Relaxed point defects in InAl2P3 (Cc)

Each is one defect in a periodic cell, named by the atoms that it adds and removes. Nearby atoms may have rearranged, and its site needn't be the most stable one. Unless it was free, the lattice is the bulk crystal's, which may come from another functional.

One interstitial O atom (Al16In8OP24, charge -2), loosely relaxed in r2SCAN:
49
Lattice="-5.7088 5.9586 6.4775 -5.7088 -5.9586 6.4775 8.0318 5.9586 6.4784" pbc="T T T"
P 0.083 1.122 2.474
In -1.11 -1.005 3.203
P -4.706 0.98 5.611
P -1.121 3.115 5.57
P -4.488 -2.865 5.666
P -1.155 -1.124 5.711
P 2.249 4.695 5.837
P -4.524 4.871 5.791
Al 4.521 5.003 6.427
Al -5.703 -0.993 6.482
In -2.272 1.03 6.507
Al -5.702 2.945 6.48
Al -2.265 4.964 6.457
Al 0.993 2.562 6.655
O 0.206 1.016 7.35
P -2.34 4.947 8.831
P 4.532 5.01 8.834
P -2.157 -3.087 8.85
P -5.803 -0.98 8.858
P -5.633 2.85 8.867
P 1.344 2.985 9.002
P 1.219 7.063 8.99
P -2.315 1.111 9.052
Al 0.064 0.996 9.233
Al -3.354 6.945 9.625
Al -6.845 -2.949 9.689
Al -6.842 0.988 9.728
Al 3.452 6.944 9.723
In -3.415 -1.055 9.802
Al -3.427 3.039 9.801
Al 3.531 3.072 9.769
In 0.038 4.971 9.76
Al 0.052 8.937 9.766
P -0.173 0.98 11.927
P -3.35 6.941 11.958
P -6.924 0.973 12.104
P 0.104 9.088 12.142
P -3.438 3.261 12.165
P 0.081 4.826 12.284
In -4.469 1.027 12.898
In 2.185 1.031 12.876
Al -1.19 2.908 12.893
Al -7.963 2.928 12.952
In -1.054 6.988 12.97
Al -4.754 5.395 13.138
P -1.022 2.813 15.307
P -4.554 4.854 15.449
P -1.054 7.077 15.508
In -2.177 4.892 16.216

One interstitial O atom (Al16In8OP24), loosely relaxed in r2SCAN:
49
Lattice="-5.7088 5.9586 6.4775 -5.7088 -5.9586 6.4775 8.0318 5.9586 6.4784" pbc="T T T"
P 0.081 1.145 2.508
In -1.125 -0.951 3.284
P -4.592 0.929 5.434
P -4.475 -2.81 5.605
P -1.023 3.139 5.628
P -4.483 4.896 5.688
P 2.384 4.873 5.744
P -1.066 -1.07 5.81
In -5.672 -4.905 6.444
Al -5.677 -0.93 6.447
Al 4.646 4.993 6.405
In -2.274 1.081 6.466
Al 1.201 2.967 6.471
Al -2.283 4.939 6.522
O -5.494 2.515 7.76
P -2.2 -3.085 8.847
P -5.779 -0.923 8.845
P 4.564 4.969 8.77
P 1.273 2.878 8.851
P -2.366 4.978 8.892
P -2.21 1.162 9.006
P 1.247 7.09 8.978
P -5.594 2.84 9.331
Al 3.523 6.927 9.584
Al -6.791 -2.894 9.713
In -3.38 -0.991 9.695
Al 0.044 1.03 9.696
Al 3.497 3.055 9.696
In 0.062 4.96 9.687
Al -3.391 6.97 9.715
Al -6.871 0.936 9.877
Al -3.306 3.053 9.901
P 0.097 9.099 11.978
P -0.04 1.021 12.071
P -3.469 6.97 12.091
P -6.957 0.958 12.211
P -3.27 3.144 12.236
P 0.116 4.881 12.221
Al 2.367 8.877 12.579
In -4.52 1.034 12.941
In -1.048 7.028 12.912
Al -7.977 2.969 12.955
Al -1.033 2.974 12.984
Al -4.522 5.023 12.965
P -0.974 2.88 15.343
P -4.615 5.027 15.323
P -1.002 7.124 15.448
Al -5.675 3.049 16.103
In -2.194 4.988 16.118

One interstitial N atom (Al16In8NP24, charge -3), loosely relaxed in r2SCAN:
49
Lattice="-5.7088 5.9586 6.4775 -5.7088 -5.9586 6.4775 8.0318 5.9586 6.4784" pbc="T T T"
P 0.075 1.149 2.482
In -1.132 -0.983 3.184
P -1.158 3.206 5.503
P -4.64 1.005 5.632
P -4.497 -2.849 5.693
P -1.181 -1.16 5.667
P -4.551 4.901 5.805
P 2.224 4.693 5.863
Al 4.503 5.018 6.435
Al -5.694 -0.944 6.466
Al -5.696 2.943 6.474
Al -2.291 4.993 6.451
In -2.086 1.061 6.575
Al 0.95 2.588 6.663
N 0.077 1.085 7.33
P -5.826 -0.955 8.839
P -2.347 4.953 8.831
P 4.51 5.035 8.835
P -2.163 -3.064 8.857
P -5.656 2.871 8.861
P 1.359 3.004 9.037
P 1.205 7.081 9.005
P -2.392 1.119 9.123
Al 0.017 1.03 9.201
Al -3.348 6.958 9.633
Al -6.881 -2.913 9.662
Al -6.857 1.008 9.736
Al 3.439 6.966 9.749
In -3.461 -1.055 9.825
Al -3.464 3.061 9.823
Al 3.526 3.104 9.802
In 0.039 4.976 9.77
Al 0.049 8.965 9.778
P -0.198 1.001 11.941
P -3.35 6.96 11.956
P -6.927 0.99 12.114
P -3.458 3.307 12.18
P 0.1 9.104 12.156
P 0.076 4.847 12.297
In -4.464 1.055 12.905
In 2.153 1.056 12.887
Al -1.216 2.93 12.893
Al -7.973 2.935 12.957
In -1.071 7.005 12.977
Al -4.826 5.477 13.159
P -1.054 2.833 15.299
P -4.57 4.881 15.47
P -1.069 7.099 15.523
In -2.202 4.911 16.229

One interstitial N atom (Al16In8NP24, charge -1), loosely relaxed in r2SCAN:
49
Lattice="-5.7088 5.9586 6.4775 -5.7088 -5.9586 6.4775 8.0318 5.9586 6.4784" pbc="T T T"
P 0.056 1.092 2.548
In -1.151 -1.03 3.261
Al -1.138 3.002 3.262
P -1.109 3.095 5.628
P -4.519 -2.9 5.658
P -4.698 0.983 5.659
P -1.204 -1.141 5.777
P -4.514 4.878 5.784
P 2.245 4.782 5.865
N 1.257 0.889 6.324
Al -2.251 4.973 6.44
Al -5.675 -1.019 6.51
In -2.3 1.03 6.516
Al -5.681 2.971 6.512
Al 4.503 4.942 6.522
Al 1.061 2.712 6.574
P -2.17 -3.089 8.828
P -2.336 4.938 8.795
P -5.801 -0.998 8.884
P -5.635 2.854 8.896
P 4.471 4.971 8.903
P 1.211 2.846 8.957
P 1.204 7.09 9.033
P -2.267 1.105 9.073
Al -3.349 6.924 9.564
Al -6.848 0.978 9.731
In 0.034 4.943 9.739
In -3.414 -1.08 9.81
Al -0.017 0.992 9.789
Al 3.436 3.005 9.752
Al -3.416 3.058 9.768
Al 3.437 6.946 9.761
Al 0.01 8.962 9.8
P -3.114 7.275 11.816
P -6.909 0.984 12.101
P -0.176 0.979 12.16
P -3.372 3.313 12.153
P 0.147 9.126 12.172
P 0.142 4.805 12.273
In -4.487 1.096 12.949
Al -8.006 2.899 12.947
In 2.241 1.011 12.975
Al -1.157 2.983 12.993
In -0.945 6.976 12.97
Al -4.746 5.097 13.104
P -1.054 2.844 15.377
P -4.702 4.956 15.461
P -1.067 7.06 15.503
In -2.275 4.929 16.207

One interstitial N atom (Al16In8NP24, charge +1), loosely relaxed in r2SCAN:
49
Lattice="-5.7088 5.9586 6.4775 -5.7088 -5.9586 6.4775 8.0318 5.9586 6.4784" pbc="T T T"
P 0.062 1.409 2.533
In -1.319 -0.493 3.382
P -4.526 1.018 5.397
P -4.474 -2.846 5.609
P -1.03 -1.164 5.75
P -1.059 3.147 5.675
P 2.381 4.848 5.723
P -4.58 4.787 5.86
Al 4.645 4.955 6.401
In -5.698 -4.917 6.483
In -2.197 1.033 6.457
Al 1.178 2.959 6.473
Al -2.339 4.922 6.586
P -5.26 -0.348 8.491
P -5.467 1.923 8.734
P 4.542 4.953 8.775
P -2.157 -3.157 8.874
P 1.262 2.925 8.856
P -2.523 4.923 8.937
P -2.002 1.155 8.969
P 1.189 7.01 8.971
N -6.567 -0.917 9.364
Al 3.464 6.955 9.544
In -3.102 -0.983 9.695
Al 0.187 1.01 9.707
Al -3.408 2.85 9.738
Al 3.453 3.059 9.722
In -0.073 4.915 9.72
Al 0.057 8.922 9.715
Al -6.946 -2.652 9.789
Al -3.44 6.971 9.76
Al -7.207 0.719 9.947
P -0.034 0.985 12.076
P -3.324 3.064 12.103
P -3.515 6.938 12.121
P 0.115 9.008 12.102
P -7.012 0.936 12.245
P 0.113 4.87 12.252
Al 2.421 5.077 12.688
In -4.555 0.993 12.926
Al -1.075 2.948 12.925
Al 2.33 8.734 12.924
Al -7.996 2.927 12.98
Al -4.491 4.945 12.953
In -1.12 6.965 12.986
P -1.051 2.871 15.293
P -4.663 4.929 15.323
P -1.252 7.043 15.515
In -2.329 4.848 16.25

One interstitial N atom (Al16In8NP24, charge +3), loosely relaxed in r2SCAN:
49
Lattice="-5.7088 5.9586 6.4775 -5.7088 -5.9586 6.4775 8.0318 5.9586 6.4784" pbc="T T T"
P 0.078 1.419 2.503
In -1.318 -0.473 3.344
P -4.567 1.009 5.474
P -4.459 -2.897 5.589
P -1.057 3.18 5.646
P -1.023 -1.158 5.713
P 2.35 4.847 5.754
P -4.59 4.786 5.873
In -2.176 1.033 6.407
Al 4.642 4.96 6.41
Al 1.163 2.938 6.48
Al -2.349 4.92 6.595
P -5.215 -0.184 8.474
P -2.149 -3.198 8.842
P -5.51 2.03 8.781
P 4.517 4.953 8.784
P -2.075 1.128 8.939
P 1.233 2.902 8.859
P -2.514 4.911 8.943
P 1.194 6.998 8.999
N -6.42 -0.845 9.346
Al 3.468 6.947 9.57
Al 0.161 0.975 9.703
Al 3.441 3.024 9.689
In -0.069 4.905 9.72
Al 0.069 8.913 9.718
Al -6.897 -2.646 9.76
In -2.94 -1.061 9.786
Al -3.406 2.875 9.777
Al -3.44 6.949 9.763
Al -7.208 0.791 9.98
P -0.061 0.981 12.067
P -3.325 3.063 12.128
P -3.524 6.936 12.12
P 0.086 9.011 12.103
P -7.004 0.923 12.265
P 0.091 4.858 12.274
Al 2.391 4.982 12.526
In 2.307 1.021 12.942
Al -7.975 2.943 12.949
Al -4.493 4.948 12.949
Al 2.285 8.778 12.932
In -4.552 1.01 12.954
Al -1.09 2.924 12.951
In -1.138 6.971 12.974
P -1.024 2.888 15.33
P -4.672 4.917 15.318
P -1.242 7.002 15.51
In -2.352 4.839 16.271

One interstitial N atom (Al16In8NP24, charge -2, atomic moments summing to 0.6 μB), loosely relaxed in r2SCAN:
49
Lattice="-5.7088 5.9586 6.4775 -5.7088 -5.9586 6.4775 8.0318 5.9586 6.4784" pbc="T T T"
P 0.073 1.151 2.474
In -1.132 -0.959 3.218
P -1.156 3.192 5.527
P -4.668 1.014 5.63
P -4.486 -2.839 5.668
P -1.154 -1.081 5.733
P -4.542 4.902 5.799
P 2.231 4.72 5.854
Al 4.509 5.008 6.44
Al -5.696 -0.958 6.468
Al -5.705 2.967 6.49
Al -2.287 5.015 6.456
In -2.211 1.099 6.577
Al 0.955 2.626 6.593
N 0.111 1.101 7.38
P -5.831 -0.962 8.844
P -2.352 4.956 8.829
P 4.51 5.02 8.844
P -2.168 -3.067 8.861
P -5.665 2.892 8.879
P 1.347 2.92 8.987
P 1.206 7.059 9.005
P -2.407 1.122 9.12
Al -0.036 0.986 9.308
Al -3.358 6.958 9.629
Al -6.88 -2.924 9.662
Al -6.85 1.011 9.729
In 0.038 4.936 9.729
Al 3.441 6.959 9.738
In -3.469 -1.067 9.816
Al -3.473 3.079 9.824
Al 3.533 3.066 9.77
Al 0.045 8.945 9.773
P -0.191 0.995 11.946
P -3.347 6.972 11.958
P -6.925 1.015 12.106
P 0.102 9.105 12.148
P -3.45 3.311 12.184
P 0.088 4.832 12.261
In -4.47 1.069 12.909
In 2.175 1.062 12.877
Al -1.205 2.935 12.894
Al -7.965 2.965 12.967
In -1.05 6.995 12.958
Al -4.755 5.45 13.17
P -1.053 2.827 15.299
P -4.571 4.876 15.474
P -1.056 7.076 15.502
In -2.195 4.907 16.227

One interstitial N atom (Al16In8NP24, atomic moments summing to 0.5 μB), loosely relaxed in r2SCAN:
49
Lattice="-5.7088 5.9586 6.4775 -5.7088 -5.9586 6.4775 8.0318 5.9586 6.4784" pbc="T T T"
P 0.042 1.112 2.546
In -1.15 -1.02 3.252
P -1.141 3.084 5.645
P -4.511 -2.889 5.658
P -4.723 0.979 5.662
P -1.186 -1.093 5.772
P 2.267 4.673 5.847
P -4.524 4.897 5.786
N 1.395 0.953 6.229
Al -2.27 4.975 6.447
Al -5.682 -1.026 6.519
In -2.352 1.028 6.538
Al -5.666 2.984 6.517
Al 4.518 4.929 6.533
Al 0.978 2.728 6.646
P -2.162 -3.064 8.806
P -2.344 4.929 8.804
P -5.817 -0.992 8.891
P -5.644 2.861 8.9
P 4.469 4.973 8.905
P 1.187 2.837 8.995
P 1.208 7.074 9.029
P -2.283 1.108 9.091
Al -3.36 6.946 9.45
Al -6.862 -2.945 9.747
Al -6.848 0.987 9.739
In -3.43 -1.074 9.787
Al -0.044 0.988 9.823
Al 3.434 3.016 9.757
Al -3.438 3.055 9.788
In 0.021 4.951 9.754
Al 3.439 6.944 9.767
Al 0.025 8.973 9.76
P -2.973 7.047 11.738
P -6.915 0.976 12.106
P 0.175 9.152 12.14
P -0.196 0.98 12.182
P -3.41 3.273 12.178
P 0.128 4.794 12.283
Al -7.982 2.927 12.925
In -4.513 1.024 12.96
In 2.231 1.029 12.969
Al -1.187 2.981 13.014
In -0.812 7.01 13.016
Al -4.739 5.146 13.099
P -1.065 2.849 15.393
P -4.697 4.993 15.446
P -1.07 7.073 15.514
In -2.273 4.937 16.211

One interstitial N atom (Al16In8NP24, charge +2, atomic moments summing to 0.6 μB), loosely relaxed in r2SCAN:
49
Lattice="-5.7088 5.9586 6.4775 -5.7088 -5.9586 6.4775 8.0318 5.9586 6.4784" pbc="T T T"
P 0.067 1.408 2.517
In -1.324 -0.489 3.362
P -4.545 1.011 5.435
P -4.469 -2.871 5.6
P -1.025 -1.165 5.729
P -1.055 3.164 5.662
P 2.37 4.85 5.736
P -4.585 4.787 5.865
In -2.186 1.031 6.427
Al 4.643 4.958 6.407
Al 1.176 2.949 6.473
Al -2.348 4.918 6.593
P -5.24 -0.256 8.48
P -5.49 1.975 8.756
P 4.525 4.955 8.779
P -2.16 -3.179 8.854
P -2.036 1.15 8.946
P 1.251 2.913 8.853
P -2.512 4.919 8.941
P 1.193 7.008 8.983
N -6.483 -0.884 9.377
Al 3.464 6.954 9.564
In -3.013 -1.016 9.739
Al 0.17 0.997 9.705
Al 3.449 3.044 9.707
In -0.064 4.91 9.72
Al 0.058 8.917 9.714
Al -6.927 -2.668 9.777
Al -3.404 2.866 9.757
Al -3.444 6.958 9.763
Al -7.208 0.764 9.972
P -0.048 0.982 12.071
P -3.325 3.062 12.114
P -3.518 6.935 12.12
P 0.101 9.009 12.101
P -7.006 0.926 12.26
P 0.102 4.862 12.259
Al 2.405 5.029 12.621
In -4.551 1.001 12.942
Al -1.081 2.936 12.935
Al 2.308 8.756 12.921
In 2.317 1.031 12.951
Al -7.989 2.933 12.962
Al -4.492 4.946 12.952
In -1.127 6.966 12.978
P -1.04 2.885 15.309
P -4.672 4.925 15.321
P -1.245 7.019 15.511
In -2.347 4.846 16.262

One interstitial Fe atom (Al16FeIn8P24, charge +2, atomic moments summing to 3.5 μB), loosely relaxed in r2SCAN:
49
Lattice="-5.7088 5.9586 6.4775 -5.7088 -5.9586 6.4775 8.0318 5.9586 6.4784" pbc="T T T"
P 0.06 1.087 2.531
In -1.148 -1.042 3.211
P -4.521 -2.837 5.639
P -4.714 0.978 5.607
P -1.072 -1.157 5.743
P -1.074 3.094 5.672
P -4.545 4.852 5.754
P 2.359 4.873 5.757
In -2.338 0.897 6.383
Al 1.241 2.933 6.431
Al -2.32 5.044 6.414
Al -5.726 -0.991 6.498
Al 4.602 4.969 6.479
Fe -1.098 3.035 8.069
P -2.18 -3.13 8.85
P -5.657 2.842 8.85
P -2.34 4.944 8.84
P -5.806 -0.962 8.878
P 1.208 2.84 8.867
P 4.488 4.995 8.85
P -2.224 1.133 8.985
P 1.239 7.123 8.974
Al -6.833 -2.951 9.661
In -3.412 -1.092 9.712
Al 0.058 0.931 9.746
Al -6.873 1 9.713
Al 3.489 3.055 9.745
Al -3.407 6.971 9.727
Al 3.468 6.957 9.71
Al -3.487 3.015 9.752
In 0.138 5.044 9.799
P -6.939 0.999 12.082
P -0.081 0.981 12.104
P -3.331 3.115 12.109
P -3.489 6.914 12.092
P 0.097 9.08 12.102
P 0.063 4.857 12.287
In -4.55 1.039 12.929
In 2.317 1.036 12.945
Al -8.006 2.927 12.948
Al -1.114 2.933 12.961
Al -4.549 4.966 12.953
In -1.099 7.015 12.967
Al 2.313 8.904 12.953
P -4.637 4.969 15.319
P -1.032 2.854 15.354
P -1.087 7.088 15.488
Al -5.682 3.037 16.205
In -2.241 4.94 16.178

One interstitial Fe atom (Al16FeIn8P24, charge +4, atomic moments summing to 3.6 μB), relaxed in r2SCAN:
49
Lattice="-5.7088 5.9586 6.4775 -5.7088 -5.9586 6.4775 8.0318 5.9586 6.4784" pbc="T T T"
P 0.065 1.105 2.583
In -1.118 -1.031 3.239
P -4.678 0.984 5.625
P -1.097 3.112 5.639
P -4.493 -2.858 5.674
P -1.123 -1.096 5.784
P -4.526 4.863 5.837
P 2.349 4.881 5.775
Al 1.105 3.037 6.434
In -5.692 -4.919 6.509
Al -5.672 -0.98 6.483
In -2.283 1.037 6.473
Al -5.685 2.93 6.502
Al -2.261 4.983 6.487
Al 4.594 4.985 6.486
Fe 2.36 0.955 8.081
P -2.186 -3.074 8.89
P -5.831 -0.987 8.858
P -5.665 2.845 8.878
P 1.23 2.85 8.886
P -2.382 4.963 8.873
P 4.51 4.984 8.862
P -2.256 1.11 9.011
P 1.234 7.093 8.983
Al -6.825 -2.943 9.733
In -3.428 -1.016 9.71
Al -6.805 0.973 9.731
Al -3.434 3.01 9.726
In -0.013 5.047 9.733
Al 3.477 6.93 9.731
Al -3.373 6.96 9.663
Al -0.054 1.009 9.786
Al 3.495 3.098 9.798
P -6.979 0.985 12.095
P -0.058 0.983 12.139
P -3.332 3.094 12.104
P 0.139 9.137 12.093
P 0.108 4.798 12.24
P -3.491 6.957 12.182
In -0.922 6.998 12.818
In -4.571 1.039 12.918
Al -4.587 4.898 12.873
Al -7.977 2.937 12.971
Al -1.125 2.926 12.963
P -1.006 2.796 15.338
P -4.606 5.051 15.325
P -1.156 7.054 15.443
Al -5.679 2.998 16.204
In -2.152 4.78 16.307

One interstitial Fe atom (Al16FeIn8P24, atomic moments summing to 2.1 μB), loosely relaxed in r2SCAN:
49
Lattice="-5.7088 5.9586 6.4775 -5.7088 -5.9586 6.4775 8.0318 5.9586 6.4784" pbc="T T T"
P 0.061 1.113 2.514
In -1.12 -1.025 3.215
P -4.497 -2.842 5.641
P -4.694 0.978 5.606
P -1.082 3.098 5.587
P -1.082 -1.142 5.752
P -4.525 4.834 5.757
P 2.338 4.845 5.764
In -2.286 0.989 6.378
Al 1.126 2.944 6.498
Al -2.284 4.956 6.481
Al 4.582 4.969 6.477
Fe -1.054 3.125 8.102
P -2.193 -3.11 8.871
P -5.794 -0.964 8.851
P -5.654 2.831 8.862
P 1.304 2.786 8.877
P -2.426 4.976 8.85
P 4.509 4.996 8.855
P -2.186 1.186 8.963
P 1.22 7.082 8.999
Al -6.832 -2.93 9.69
In -3.384 -1.013 9.702
Al -6.863 0.98 9.725
Al 0.063 0.978 9.724
Al -3.461 3.041 9.74
Al 3.486 3.053 9.739
In 0.083 4.942 9.725
Al -3.409 6.96 9.728
Al 3.461 6.956 9.709
P -6.954 0.964 12.101
P -0.081 0.975 12.093
P -3.347 3.105 12.112
P -3.533 6.946 12.101
P 0.089 9.069 12.111
P 0.063 4.851 12.246
In -4.557 1.019 12.947
In 2.328 1.019 12.936
Al -1.117 2.933 12.947
Al -7.986 2.92 12.964
Al -4.554 4.971 12.954
Al 2.31 4.97 12.955
In -1.133 6.993 12.958
Al 2.313 8.897 12.958
P -1.03 2.85 15.333
P -4.649 4.962 15.327
P -1.071 7.077 15.49
Al -5.684 3.019 16.205
In -2.248 4.929 16.182

One interstitial Fe atom (Al16FeIn8P24, charge -1, atomic moments summing to 1.8 μB), loosely relaxed in r2SCAN:
49
Lattice="-5.7088 5.9586 6.4775 -5.7088 -5.9586 6.4775 8.0318 5.9586 6.4784" pbc="T T T"
P 0.063 1.112 2.526
In -1.118 -1.036 3.224
P -4.491 -2.836 5.644
P -4.698 0.97 5.605
P -1.056 3.092 5.585
P 2.342 4.845 5.749
P -1.082 -1.13 5.763
P -4.523 4.832 5.755
In -2.299 1.016 6.406
In -5.695 -4.936 6.465
Al 1.129 2.95 6.501
Al -2.289 4.915 6.498
Al 4.577 4.976 6.474
Fe -1.088 3.149 8.052
P -2.192 -3.104 8.871
P -5.829 -0.966 8.857
P -5.634 2.826 8.861
P 1.277 2.8 8.876
P -2.413 4.999 8.86
P 4.509 4.988 8.854
P -2.135 1.167 8.983
P 1.22 7.079 8.997
Al -6.843 -2.937 9.706
In -3.399 -0.994 9.674
Al -6.868 0.989 9.736
Al 0.064 0.973 9.731
Al -3.421 3.036 9.694
Al 3.449 3.056 9.735
In 0.05 4.953 9.733
Al 3.459 6.949 9.702
Al -3.397 6.962 9.731
P -6.96 0.946 12.112
P -0.072 0.977 12.103
P -3.347 3.104 12.089
P -3.532 6.948 12.104
P 0.09 9.068 12.114
P 0.062 4.843 12.257
In -4.552 1.017 12.937
Al -1.13 2.926 12.948
Al -4.546 4.969 12.948
Al -7.979 2.919 12.963
Al 2.304 4.965 12.964
In -1.137 6.987 12.957
Al 2.319 8.895 12.957
P -1.03 2.839 15.331
P -4.639 4.962 15.325
P -1.074 7.093 15.493
Al -5.683 3.02 16.203
In -2.235 4.929 16.173

One interstitial Fe atom (Al16FeIn8P24, charge +1, atomic moments summing to 2.8 μB), relaxed in r2SCAN:
49
Lattice="-5.7088 5.9586 6.4775 -5.7088 -5.9586 6.4775 8.0318 5.9586 6.4784" pbc="T T T"
P 0.066 1.092 2.515
In -1.138 -1.033 3.22
P -4.507 -2.837 5.632
P -4.706 0.982 5.603
P -1.076 3.104 5.619
P -1.084 -1.138 5.753
P -4.545 4.845 5.754
P 2.344 4.856 5.761
In -2.315 0.965 6.378
Al -2.308 5.001 6.414
Al 1.18 2.934 6.464
Al 4.587 4.974 6.477
Fe -1.128 3.061 8.113
P -2.357 4.942 8.842
P -2.186 -3.126 8.857
P -5.797 -0.967 8.86
P -5.656 2.84 8.857
P 1.269 2.83 8.865
P 4.498 4.997 8.852
P -2.221 1.144 8.986
P 1.228 7.103 8.987
Al -6.814 -2.946 9.684
In -3.402 -1.064 9.708
Al -6.861 0.986 9.715
Al 0.06 0.969 9.74
Al 3.498 3.045 9.731
Al -3.405 6.958 9.719
Al 3.466 6.961 9.708
Al -3.482 3.019 9.763
In 0.134 4.984 9.777
P -6.944 0.987 12.087
P -0.083 0.983 12.1
P -3.343 3.115 12.123
P -3.51 6.926 12.09
P 0.089 9.08 12.107
P 0.065 4.852 12.276
In -4.552 1.027 12.94
In 2.321 1.034 12.936
Al -7.996 2.929 12.953
Al -1.117 2.934 12.962
Al -4.558 4.974 12.958
Al 2.312 4.971 12.965
In -1.115 7.005 12.956
Al 2.309 8.9 12.955
P -1.019 2.852 15.349
P -4.645 4.976 15.329
P -1.071 7.075 15.483
Al -5.684 3.03 16.204
In -2.242 4.931 16.179

One interstitial Fe atom (Al16FeIn8P24, charge +3, atomic moments summing to 4.1 μB), relaxed in r2SCAN:
49
Lattice="-5.7088 5.9586 6.4775 -5.7088 -5.9586 6.4775 8.0318 5.9586 6.4784" pbc="T T T"
P 0.053 1.078 2.533
In -1.158 -1.049 3.212
P -4.525 -2.839 5.638
P -4.719 0.98 5.608
P -1.068 -1.162 5.743
P -1.061 3.089 5.691
P 2.372 4.897 5.741
P -4.547 4.849 5.764
In -2.349 0.876 6.368
Al 1.273 2.939 6.384
Al -2.324 5.046 6.399
Al -5.721 -0.992 6.493
Al 4.613 4.968 6.475
Fe -1.091 3.023 8.067
P -2.178 -3.13 8.84
P 1.169 2.863 8.827
P -2.326 4.921 8.838
P 4.477 4.992 8.845
P -5.821 -0.959 8.873
P -5.657 2.839 8.856
P -2.208 1.15 8.985
P 1.24 7.133 8.971
Al -6.834 -2.955 9.654
In -3.443 -1.118 9.703
Al -6.88 1.003 9.716
Al 3.506 3.048 9.749
Al -3.418 6.986 9.72
Al 3.469 6.955 9.711
Al 0.065 0.915 9.776
Al -3.497 3.016 9.78
In 0.129 5.083 9.831
P -6.939 0.996 12.082
P -0.075 0.988 12.118
P -3.328 3.117 12.125
P -3.476 6.903 12.082
P 0.102 9.081 12.103
P 0.064 4.855 12.299
In -4.556 1.044 12.93
In 2.325 1.036 12.946
Al -8.008 2.924 12.939
Al -1.112 2.934 12.972
Al -4.549 4.97 12.955
In -1.089 7.021 12.964
Al 2.312 8.903 12.959
P -4.632 4.975 15.322
P -1.033 2.852 15.363
P -1.097 7.081 15.482
Al -5.68 3.043 16.21
In -2.238 4.934 16.187
